Relaxed structures from a DFT study of AlH3(N(CH3)3) adsorbed on Cu(111)

They can include metastable forms and reference structures, such as a clean host or a free molecule. Learned potentials proposed many of the starting structures, and made any amorphous part.

A slab (AlC3Cu64H12N), relaxed in rev-vdW-DF2 with the first 32 atoms held:
81
Lattice="10.2041 0 0 -5.102 8.837 0 0 0 25" pbc="T T F"
Cu 1.276 0.736 6
Cu 3.826 0.736 6
Cu 6.378 0.736 6
Cu 8.929 0.736 6
Cu 0 2.946 6
Cu 2.551 2.946 6
Cu 5.102 2.946 6
Cu 7.653 2.946 6
Cu -1.276 5.155 6
Cu 1.275 5.155 6
Cu 3.826 5.155 6
Cu 6.378 5.155 6
Cu -2.551 7.364 6
Cu 0 7.364 6
Cu 2.551 7.364 6
Cu 5.102 7.364 6
Cu 0 0 8.083
Cu 2.551 0 8.083
Cu 5.102 0 8.083
Cu 7.653 0 8.083
Cu -1.276 2.209 8.083
Cu 1.275 2.209 8.083
Cu 3.826 2.209 8.083
Cu 6.378 2.209 8.083
Cu -2.551 4.418 8.083
Cu 0 4.418 8.083
Cu 2.551 4.418 8.083
Cu 5.102 4.418 8.083
Cu -3.827 6.628 8.083
Cu -1.276 6.628 8.083
Cu 1.276 6.628 8.083
Cu 3.826 6.628 8.083
Cu 2.507 1.49 10.15
Cu 5.067 1.501 10.133
Cu 3.793 3.706 10.135
Cu 6.338 3.705 10.134
Cu -2.593 5.908 10.133
Cu 2.52 5.909 10.136
Cu 5.065 5.909 10.135
Cu -1.313 8.122 10.148
Cu -0.039 1.496 10.246
Cu 7.626 1.489 10.155
Cu -1.303 3.698 10.154
Cu 1.233 3.702 10.152
Cu -0.036 5.908 10.151
Cu -3.863 8.13 10.15
Cu 1.243 8.124 10.151
Cu 3.788 8.128 10.153
Cu 3.816 0.764 12.197
Cu 6.29 0.761 12.201
Cu 2.536 2.994 12.178
Cu 5.053 2.98 12.211
Cu 7.57 2.994 12.18
Cu -1.341 5.218 12.2
Cu 1.242 5.217 12.197
Cu 3.781 5.181 12.21
Cu 6.323 5.181 12.211
Cu -2.58 7.36 12.197
Cu -0.048 7.392 12.221
Cu 2.481 7.363 12.197
Cu 5.052 7.354 12.178
Cu 1.319 0.711 12.25
Cu 8.787 0.713 12.261
Cu -0.05 3.081 12.258
H 1.436 0.645 13.934
H -0.04 3.206 13.947
H 8.692 0.644 13.957
Al -0.038 1.5 14.086
N 0.007 1.497 16.12
H 2.115 1.687 16.16
H -1.207 3.226 16.244
H 1.22 3.231 16.183
H -4.194 8.419 16.188
H 4.225 8.414 16.229
H 8.107 1.677 16.263
C 0.023 0.09 16.594
C -1.2 2.196 16.627
C 1.235 2.202 16.567
H 0.048 0.062 17.696
H -1.196 2.208 17.729
H 1.284 2.214 17.669

A slab (AlC3Cu64H12N), relaxed in rev-vdW-DF2 with the first 32 atoms held:
81
Lattice="10.2041 0 0 -5.102 8.837 0 0 0 25" pbc="T T F"
Cu 1.276 0.736 6
Cu 3.826 0.736 6
Cu 6.378 0.736 6
Cu 8.929 0.736 6
Cu 0 2.946 6
Cu 2.551 2.946 6
Cu 5.102 2.946 6
Cu 7.653 2.946 6
Cu -1.276 5.155 6
Cu 1.275 5.155 6
Cu 3.826 5.155 6
Cu 6.378 5.155 6
Cu -2.551 7.364 6
Cu 0 7.364 6
Cu 2.551 7.364 6
Cu 5.102 7.364 6
Cu 0 0 8.083
Cu 2.551 0 8.083
Cu 5.102 0 8.083
Cu 7.653 0 8.083
Cu -1.276 2.209 8.083
Cu 1.275 2.209 8.083
Cu 3.826 2.209 8.083
Cu 6.378 2.209 8.083
Cu -2.551 4.418 8.083
Cu 0 4.418 8.083
Cu 2.551 4.418 8.083
Cu 5.102 4.418 8.083
Cu -3.827 6.628 8.083
Cu -1.276 6.628 8.083
Cu 1.276 6.628 8.083
Cu 3.826 6.628 8.083
Cu -1.311 3.707 10.139
Cu -2.585 5.913 10.139
Cu -0.039 5.913 10.138
Cu 2.511 5.91 10.134
Cu 5.072 5.911 10.136
Cu -3.858 8.123 10.143
Cu -1.313 8.119 10.137
Cu 1.235 8.122 10.141
Cu 3.79 8.121 10.147
Cu -0.032 1.497 10.152
Cu 2.513 1.51 10.167
Cu 5.067 1.509 10.164
Cu 7.615 1.496 10.15
Cu 1.252 3.697 10.162
Cu 3.79 3.685 10.192
Cu 6.331 3.699 10.159
Cu 1.21 0.74 12.2
Cu 3.781 0.737 12.188
Cu 6.347 0.739 12.199
Cu 8.882 0.757 12.217
Cu -0.073 2.971 12.204
Cu 7.631 2.976 12.203
Cu -1.323 5.19 12.207
Cu 1.218 5.21 12.192
Cu 3.779 5.223 12.157
Cu 6.342 5.208 12.19
Cu -2.598 7.39 12.21
Cu -0.048 7.39 12.209
Cu 2.503 7.396 12.207
Cu 5.057 7.396 12.208
Cu 2.459 2.978 12.298
Cu 5.1 2.978 12.29
H 2.196 3.042 13.902
H 5.371 3.062 13.89
Al 3.788 2.463 14.362
H 2.848 5.435 14.895
H 4.632 5.468 14.866
H 3.8 1.16 15.29
C 3.753 5.256 15.492
N 3.787 3.843 15.938
H 5.895 3.833 16.115
H 1.688 3.746 16.176
H 3.755 5.932 16.365
C 5.016 3.608 16.734
C 2.592 3.562 16.77
H 5.052 2.555 17.043
H 2.609 2.51 17.084
H 5.02 4.258 17.626
H 2.587 4.216 17.659

A slab (AlC3Cu64H12N), relaxed in rev-vdW-DF2 with the first 32 atoms held:
81
Lattice="10.2041 0 0 -5.102 8.837 0 0 0 25" pbc="T T F"
Cu 1.276 0.736 6
Cu 3.826 0.736 6
Cu 6.378 0.736 6
Cu 8.929 0.736 6
Cu 0 2.946 6
Cu 2.551 2.946 6
Cu 5.102 2.946 6
Cu 7.653 2.946 6
Cu -1.276 5.155 6
Cu 1.275 5.155 6
Cu 3.826 5.155 6
Cu 6.378 5.155 6
Cu -2.551 7.364 6
Cu 0 7.364 6
Cu 2.551 7.364 6
Cu 5.102 7.364 6
Cu 0 0 8.083
Cu 2.551 0 8.083
Cu 5.102 0 8.083
Cu 7.653 0 8.083
Cu -1.276 2.209 8.083
Cu 1.275 2.209 8.083
Cu 3.826 2.209 8.083
Cu 6.378 2.209 8.083
Cu -2.551 4.418 8.083
Cu 0 4.418 8.083
Cu 2.551 4.418 8.083
Cu 5.102 4.418 8.083
Cu -3.827 6.628 8.083
Cu -1.276 6.628 8.083
Cu 1.276 6.628 8.083
Cu 3.826 6.628 8.083
Cu 2.514 1.496 10.141
Cu 5.068 1.496 10.142
Cu 1.237 3.705 10.145
Cu 3.79 3.708 10.13
Cu -2.589 5.909 10.142
Cu -0.034 5.909 10.146
Cu 2.517 5.911 10.132
Cu 5.061 5.91 10.13
Cu -3.865 8.12 10.141
Cu -1.312 8.122 10.15
Cu 1.243 8.121 10.146
Cu 3.788 8.123 10.145
Cu -0.049 1.501 10.185
Cu 7.627 1.501 10.191
Cu -1.313 3.691 10.191
Cu 6.346 3.701 10.151
Cu 1.266 0.742 12.184
Cu 6.286 0.742 12.189
Cu 8.88 0.665 12.248
Cu 3.777 0.759 12.222
Cu 0.037 3.023 12.248
Cu 2.537 2.975 12.195
Cu 5.016 2.972 12.196
Cu -1.326 5.231 12.189
Cu 1.241 5.214 12.193
Cu 3.776 5.184 12.203
Cu 6.312 5.216 12.196
Cu -2.596 7.396 12.222
Cu -0.055 7.396 12.219
Cu 2.483 7.364 12.193
Cu 5.069 7.361 12.195
Cu 7.515 3.025 12.261
H 8.874 0.523 13.934
H 0.156 3.101 13.934
H 7.418 3.079 13.963
Al 8.893 2.23 14.088
N -1.27 2.208 16.12
H -0.046 0.481 16.164
H 7.731 0.469 16.219
H 0.839 2.032 16.164
H -0.384 4.128 16.212
H 6.831 2.011 16.254
H -2.169 4.12 16.253
C -0.039 1.505 16.561
C 7.73 1.494 16.614
C -1.266 3.609 16.612
H 0.007 1.479 17.663
H 7.731 1.469 17.717
H -1.24 3.623 17.714

A slab (AlC3Cu64H12N), relaxed in rev-vdW-DF2 with the first 32 atoms held:
81
Lattice="10.2041 0 0 -5.102 8.837 0 0 0 25" pbc="T T F"
Cu 1.276 0.736 6
Cu 3.826 0.736 6
Cu 6.378 0.736 6
Cu 8.929 0.736 6
Cu 0 2.946 6
Cu 2.551 2.946 6
Cu 5.102 2.946 6
Cu 7.653 2.946 6
Cu -1.276 5.155 6
Cu 1.275 5.155 6
Cu 3.826 5.155 6
Cu 6.378 5.155 6
Cu -2.551 7.364 6
Cu 0 7.364 6
Cu 2.551 7.364 6
Cu 5.102 7.364 6
Cu 0 0 8.083
Cu 2.551 0 8.083
Cu 5.102 0 8.083
Cu 7.653 0 8.083
Cu -1.276 2.209 8.083
Cu 1.275 2.209 8.083
Cu 3.826 2.209 8.083
Cu 6.378 2.209 8.083
Cu -2.551 4.418 8.083
Cu 0 4.418 8.083
Cu 2.551 4.418 8.083
Cu 5.102 4.418 8.083
Cu -3.827 6.628 8.083
Cu -1.276 6.628 8.083
Cu 1.276 6.628 8.083
Cu 3.826 6.628 8.083
Cu -0.039 1.495 10.146
Cu 2.512 1.493 10.141
Cu 5.065 1.494 10.15
Cu 7.62 1.493 10.146
Cu 3.79 3.706 10.141
Cu 6.343 3.706 10.142
Cu 2.512 5.914 10.146
Cu 5.065 5.917 10.13
Cu -3.867 8.12 10.13
Cu -1.313 8.118 10.142
Cu 1.241 8.118 10.146
Cu 3.793 8.12 10.132
Cu -1.302 3.71 10.192
Cu 1.227 3.71 10.186
Cu -2.583 5.91 10.151
Cu -0.038 5.9 10.192
Cu 1.243 0.734 12.195
Cu 8.86 0.737 12.193
Cu 3.782 0.768 12.221
Cu 6.323 0.768 12.219
Cu -0.049 2.875 12.249
Cu 2.541 2.951 12.184
Cu 5.052 2.968 12.221
Cu 7.561 2.951 12.189
Cu 1.313 5.232 12.249
Cu 3.813 5.184 12.195
Cu 6.291 5.181 12.196
Cu -2.617 7.426 12.196
Cu -0.05 7.441 12.189
Cu 2.517 7.423 12.193
Cu 5.052 7.393 12.203
Cu -1.413 5.234 12.261
H -0.056 2.734 13.936
H 1.431 5.309 13.937
H -1.512 5.291 13.961
Al -0.038 4.44 14.09
N -0.005 4.421 16.123
H -1.219 2.689 16.218
H 1.208 2.686 16.174
H 2.103 4.231 16.173
H 0.892 6.336 16.218
H -2.11 4.237 16.251
H -0.893 6.338 16.251
C -1.215 3.713 16.614
C 1.221 3.711 16.569
C 0.006 5.822 16.614
H -1.217 3.688 17.716
H 1.264 3.687 17.671
H 0.026 5.836 17.717
